Relaxed structures: Fd-3m MgAl2O4(100) on P4mm PbTiO3(100)

1 cell of MgAl2O4(100) on 2 of PbTiO3(100), with [01-1] along [011]; the film is strained by +2.5% and −3.4% in the plane and +0.7% along its normal. The learned potential PET-MAD placed the film on the substrate, for up to three pairs of terminations. DFT then relaxed up to 6 Å on each side of the interface, with the rest of the substrate held and the rest of the film rigid, and the same atoms of each slab alone.

The strained slab of Fd-3m MgAl2O4(100) alone (18 Al, 9 Mg and 36 O atoms), relaxed in r2SCAN+rVV10:
63
Lattice="3.8953 4.1329 0 -3.8953 4.1329 0 0 0 33.6" pbc="T T F"
O -1.955 3.611 7.256
O -1.045 6.607 7.835
Al 0.494 7.303 7.886
Mg -0.884 4.591 8.439
O 2.306 5.165 9.498
Al 2.217 3.267 9.562
O 0.285 7.713 9.635
O 0.293 3.223 9.661
Al 0.165 1.323 9.876
O -1.853 5.507 9.903
Mg 1.343 6.419 10.685
O 2.116 3.243 11.572
O 0.266 1.511 11.685
Al 0.265 3.436 11.71
Al -1.699 5.461 11.745
O 0.199 5.336 11.832
O -1.615 3.532 11.855
Mg 3.144 4.393 12.751
O 0.197 3.54 13.643
O -1.612 5.332 13.643
Al -1.681 3.402 13.76
Al 0.266 5.469 13.761
O 2.145 5.607 13.878
O 0.336 7.399 13.878
Mg 1.24 2.369 14.774
O -1.754 3.27 15.672
O 0.339 5.602 15.672
Al 2.214 5.468 15.79
Al 0.266 7.535 15.79
O 0.193 1.203 15.906
O 2.286 3.536 15.906
Mg -0.708 4.436 16.805
O 2.283 5.332 17.701
O 0.197 7.673 17.701
Al 0.266 1.336 17.818
Al 2.214 3.402 17.818
O 0.336 3.266 17.936
O -1.75 5.607 17.936
Mg 1.24 6.502 18.831
O 0.339 1.469 19.73
O 2.141 3.27 19.73
Al 0.266 3.402 19.847
Al -1.682 5.468 19.847
O -1.609 3.536 19.964
O 0.193 5.336 19.964
Mg 3.137 4.478 20.858
O 0.197 3.534 21.774
O -1.624 5.329 21.751
Al -1.659 3.402 21.866
Al 0.259 5.478 21.87
O 0.374 7.461 21.916
O 2.128 5.65 22.034
Mg 1.121 2.249 22.915
O 0.248 5.693 23.708
Al 0.233 7.615 23.717
O -1.81 3.308 24.012
O 2.294 3.417 23.966
O 0.027 1.127 24.091
Al 2.087 5.482 24.079
Mg -0.672 4.732 25.176
Al 1.93 3.232 25.711
O 1.306 4.809 25.799
O -1.582 5.897 26.344

The interface (18 Al, 9 Mg, 66 O, 10 Pb and 10 Ti atoms), relaxed in r2SCAN+rVV10:
113
Lattice="3.8953 4.1329 0 -3.8953 4.1329 0 0 0 51.84" pbc="T T F"
O 0.003 2.51 6.816
O 0.003 6.643 6.816
O -1.947 4.601 6.926
O 1.948 4.601 6.926
Ti -1.95 2.236 7.005
Ti 1.945 2.236 7.005
Pb 0 0.076 8.669
Pb 0 4.209 8.669
O -1.948 2.512 8.814
O 1.948 2.512 8.814
Ti -1.954 2.227 10.8
Ti 1.941 2.227 10.8
O 0.001 2.549 10.777
O -1.949 4.594 10.78
O 1.946 4.594 10.78
O 0.001 6.682 10.777
Pb 0 0.016 12.713
O -1.948 2.542 12.713
O 1.948 2.542 12.713
Pb 0 4.149 12.713
Ti -1.948 2.231 14.661
Ti 1.948 2.231 14.661
O 0 2.542 14.661
O -1.948 4.576 14.661
O 1.948 4.576 14.661
O 0 6.676 14.661
Pb 0 0.016 16.609
O -1.948 2.542 16.609
O 1.948 2.542 16.609
Pb 0 4.149 16.609
Ti -1.948 2.231 18.556
Ti 1.948 2.231 18.556
O 0 2.542 18.556
O -1.948 4.576 18.556
O 1.948 4.576 18.556
O 0 6.676 18.556
O -1.99 2.543 20.493
O 1.982 2.545 20.501
Pb -3.875 4.133 20.498
Pb -0.011 4.147 20.465
O -0.001 2.549 22.337
Ti 1.933 2.256 22.448
O -1.975 4.617 22.399
Ti -1.907 2.178 22.465
O 1.952 4.529 22.482
O -0.014 6.673 22.538
O -1.84 2.629 24.299
Pb -0.051 4.149 24.27
Pb -3.67 4.008 24.383
O 1.725 2.437 24.479
Al 2.019 2.689 26.242
O -0.17 6.707 26.193
O 0.582 3.635 26.579
Mg 0.903 5.635 27.308
O 0.073 0.875 28.219
O 1.936 2.412 28.183
Al 0.031 2.776 28.3
O -1.891 2.843 28.398
Al -2.05 4.738 28.596
O -0.153 4.678 28.646
Mg 2.986 3.695 29.3
O -0.073 2.801 30.285
Al -1.935 2.61 30.422
O -1.93 4.54 30.403
Al -0.004 4.719 30.464
O 1.899 4.833 30.524
O 0.071 6.651 30.55
Mg 0.935 1.641 31.463
O -2.008 2.5 32.348
O 0.078 4.841 32.348
Al 1.956 4.704 32.465
Al 0.009 6.771 32.465
O -0.06 0.433 32.583
O 2.026 2.775 32.583
Mg -0.965 3.671 33.478
O 2.03 4.571 34.377
O -0.064 6.903 34.377
Al 0.009 0.572 34.494
Al 1.956 2.638 34.494
O 0.081 2.505 34.611
O -2.012 4.838 34.611
Mg 0.982 5.738 35.51
O 0.078 0.708 36.405
O 1.887 2.5 36.406
Al 0.009 2.638 36.523
Al -1.939 4.704 36.523
O -1.869 2.775 36.64
O -0.06 4.566 36.641
Mg 2.93 3.671 37.536
O -0.064 2.77 38.434
O -1.866 4.571 38.435
Al -1.94 2.638 38.552
Al 0.009 4.705 38.552
O 1.883 4.838 38.669
O 0.081 6.638 38.669
Mg 0.932 1.562 39.562
O -2.008 2.506 40.478
O 0.067 4.845 40.456
O 2.064 2.712 40.621
Al 1.949 4.695 40.575
Al 0.032 6.771 40.571
O -0.077 0.39 40.739
Mg -1.085 3.792 41.619
Al 1.923 2.558 42.422
O 1.939 4.48 42.413
O 0.089 2.623 42.67
O -0.12 6.865 42.717
Al -0.118 0.559 42.783
O -2.178 4.913 42.796
Mg 1.018 5.442 43.88
Al -0.275 2.808 44.415
O -0.899 1.232 44.503
O 0.108 4.276 45.048
